Relaxed structures: P-3m1 La2O3(0001) on I4/mmm Sr4As2O(001)

5 cells of La2O3(0001) on 3 of Sr4As2O(001), with [1-100] along [1-10]; the film is strained by +4.6% and +0.7% in the plane and −3.5% along its normal. The learned potential PET-MAD placed the film on the substrate, for up to three pairs of terminations. DFT then relaxed up to 6 Å on each side of the interface, with the rest of the substrate held and the rest of the film rigid, and the same atoms of each slab alone.

The interface (18 As, 30 La, 54 O and 36 Sr atoms), relaxed in r2SCAN+rVV10:
138
Lattice="4.8388 4.8388 0 -9.6777 4.8388 0 0 0 53.76" pbc="T T F"
Sr 0.001 0.007 6.785
Sr -4.838 4.846 6.785
Sr 0.001 4.846 6.785
As -2.423 2.415 7.318
As 2.415 2.415 7.318
As -2.423 7.254 7.318
O -4.839 4.838 9.389
O 0 4.838 9.389
O 4.839 4.838 9.389
Sr -0.003 2.42 9.517
Sr -7.26 4.838 9.515
Sr -2.421 4.838 9.515
Sr 2.418 4.838 9.515
Sr -4.841 7.259 9.517
Sr -0.003 7.259 9.517
As -2.419 2.419 11.774
As 2.419 2.419 11.774
As -2.419 7.258 11.774
Sr 0 0 12.383
Sr -4.839 4.839 12.383
Sr 0 4.839 12.383
Sr -2.419 2.419 14.885
Sr 2.419 2.419 14.885
Sr -2.419 7.258 14.885
As 0 0 15.495
As -4.839 4.839 15.495
As 0 4.839 15.495
Sr -4.839 2.419 17.71
O -2.419 2.419 17.71
Sr 0 2.419 17.71
O 2.419 2.419 17.71
Sr -7.258 4.839 17.71
Sr -2.419 4.839 17.71
Sr 2.419 4.839 17.71
Sr -4.839 7.258 17.71
O -2.419 7.258 17.71
As 0 0 19.925
As -4.839 4.839 19.925
As 0 4.839 19.925
Sr -2.419 2.419 20.534
Sr 2.419 2.419 20.534
Sr -2.419 7.258 20.534
Sr 0 0 23.036
Sr -4.839 4.839 23.036
Sr 0 4.839 23.036
As -2.419 2.419 23.646
As 2.419 2.419 23.646
As -2.419 7.258 23.646
Sr -7.257 4.834 25.728
O -0.007 4.832 25.748
Sr -4.845 7.26 25.729
O -0.01 0.004 25.792
O -4.834 4.829 25.791
Sr 0.007 2.43 25.869
Sr -2.409 4.849 25.865
Sr 2.397 4.853 25.937
Sr 0.014 7.236 25.934
As -7.194 7.223 28.045
As -2.452 7.323 28.043
As -2.418 2.422 28.329
Sr -5.001 4.986 28.477
Sr -4.687 9.513 28.475
Sr -0.182 4.666 28.923
O -5.436 5.074 30.834
O -4.609 9.081 30.832
O 0.951 3.483 30.954
O -1.362 5.799 30.956
La -6.453 7.491 31.302
La -2.192 8.072 31.306
La -0.326 1.589 31.674
La -3.253 4.523 31.682
O -2.506 2.338 32.101
La 0.662 5.506 32.112
O -5.215 3.046 32.991
O 3.037 4.467 32.986
O -7.888 6.136 32.951
O -3.543 6.639 32.953
O -0.765 4.086 33.477
La -5.435 5.223 34.538
La -4.461 9.09 34.536
La -2.374 2.473 34.605
La 1.421 3.291 34.584
La -1.554 6.268 34.585
O 0.82 5.664 35.108
O -0.246 1.606 35.18
O -7.09 3.687 35.217
O -3.241 4.6 35.181
O -6 7.434 35.215
O -2.473 2.373 36.987
O 1.398 3.341 36.987
O -5.377 5.277 36.987
O -1.505 6.245 36.987
O -4.409 9.148 36.987
La -0.245 1.698 37.6
La -7.02 3.634 37.6
La -3.149 4.601 37.6
La 0.722 5.569 37.6
La -6.052 7.505 37.6
O -4.738 3.008 39.033
O -0.867 3.976 39.033
O 3.004 4.943 39.033
O -7.641 5.911 39.033
O -3.77 6.879 39.033
La -2.453 2.393 40.463
La 1.418 3.361 40.463
La -5.356 5.296 40.463
La -1.485 6.264 40.463
La -4.389 9.168 40.463
O -0.227 1.716 41.08
O -7.001 3.651 41.08
O -3.13 4.619 41.08
O 0.741 5.587 41.08
O -6.033 7.523 41.08
O -2.445 2.398 42.842
O 1.426 3.366 42.842
O -5.348 5.301 42.842
O -1.477 6.269 42.842
O -4.381 9.172 42.842
La -0.222 1.724 43.474
La -6.996 3.659 43.474
La -3.125 4.627 43.474
La 0.746 5.595 43.474
La -6.028 7.531 43.474
O -4.694 3.034 44.894
O -0.823 4.002 44.894
O 3.048 4.969 44.894
O -7.597 5.937 44.894
O -3.726 6.905 44.894
La -2.302 2.556 46.401
La 1.569 3.523 46.401
La -5.206 5.459 46.401
La -1.335 6.427 46.401
La -4.238 9.33 46.401
O -0.099 1.843 46.956
O -6.874 3.778 46.956
O -3.003 4.746 46.956
O 0.869 5.714 46.956
O -5.906 7.649 46.956

The strained slab of P-3m1 La2O3(0001) alone (30 La and 45 O atoms), relaxed in r2SCAN+rVV10:
75
Lattice="4.8388 4.8388 0 -9.6777 4.8388 0 0 0 30.24" pbc="T T F"
O -2.591 2.258 7.326
O -5.463 5.156 7.33
O -4.528 9.063 7.342
O 1.315 3.243 7.532
O -1.602 6.164 7.539
La -0.374 1.599 7.921
La -7.146 3.608 7.945
La -3.252 4.475 7.919
La -6.078 7.375 7.943
La 0.634 5.477 7.979
O -4.692 3.012 9.417
O -0.961 3.881 9.385
O 2.993 4.996 9.416
O -7.63 5.726 9.364
O -3.965 6.883 9.361
La -2.478 2.369 10.799
La 1.378 3.329 10.798
La -5.394 5.25 10.811
La -1.518 6.224 10.798
La -4.436 9.13 10.81
O -0.224 1.698 11.428
O -7.035 3.588 11.415
O -3.148 4.624 11.43
O 0.689 5.538 11.393
O -6.096 7.494 11.418
O -2.48 2.367 13.203
O 1.391 3.335 13.203
O -5.383 5.271 13.203
O -1.512 6.238 13.203
O -4.416 9.142 13.203
La -0.252 1.692 13.816
La -7.027 3.627 13.816
La -3.156 4.595 13.816
La 0.715 5.563 13.816
La -6.059 7.499 13.816
O -4.745 3.002 15.248
O -0.874 3.969 15.248
O 2.997 4.937 15.248
O -7.649 5.905 15.248
O -3.777 6.873 15.248
La -2.46 2.387 16.679
La 1.411 3.355 16.679
La -5.363 5.29 16.679
La -1.492 6.258 16.679
La -4.396 9.161 16.679
O -0.234 1.71 17.295
O -7.008 3.645 17.295
O -3.137 4.613 17.295
O 0.734 5.581 17.295
O -6.04 7.516 17.295
O -2.452 2.392 19.057
O 1.419 3.359 19.057
O -5.355 5.295 19.057
O -1.484 6.263 19.057
O -4.388 9.166 19.057
La -0.229 1.718 19.689
La -7.003 3.653 19.689
La -3.132 4.621 19.689
La 0.739 5.589 19.689
La -6.035 7.524 19.689
O -4.701 3.028 21.109
O -0.83 3.995 21.109
O 3.041 4.963 21.109
O -7.604 5.931 21.109
O -3.733 6.899 21.109
La -2.309 2.549 22.616
La 1.562 3.517 22.616
La -5.213 5.453 22.616
La -1.342 6.42 22.616
La -4.245 9.324 22.616
O -0.106 1.837 23.172
O -6.881 3.772 23.172
O -3.01 4.74 23.172
O 0.862 5.707 23.172
O -5.913 7.643 23.172
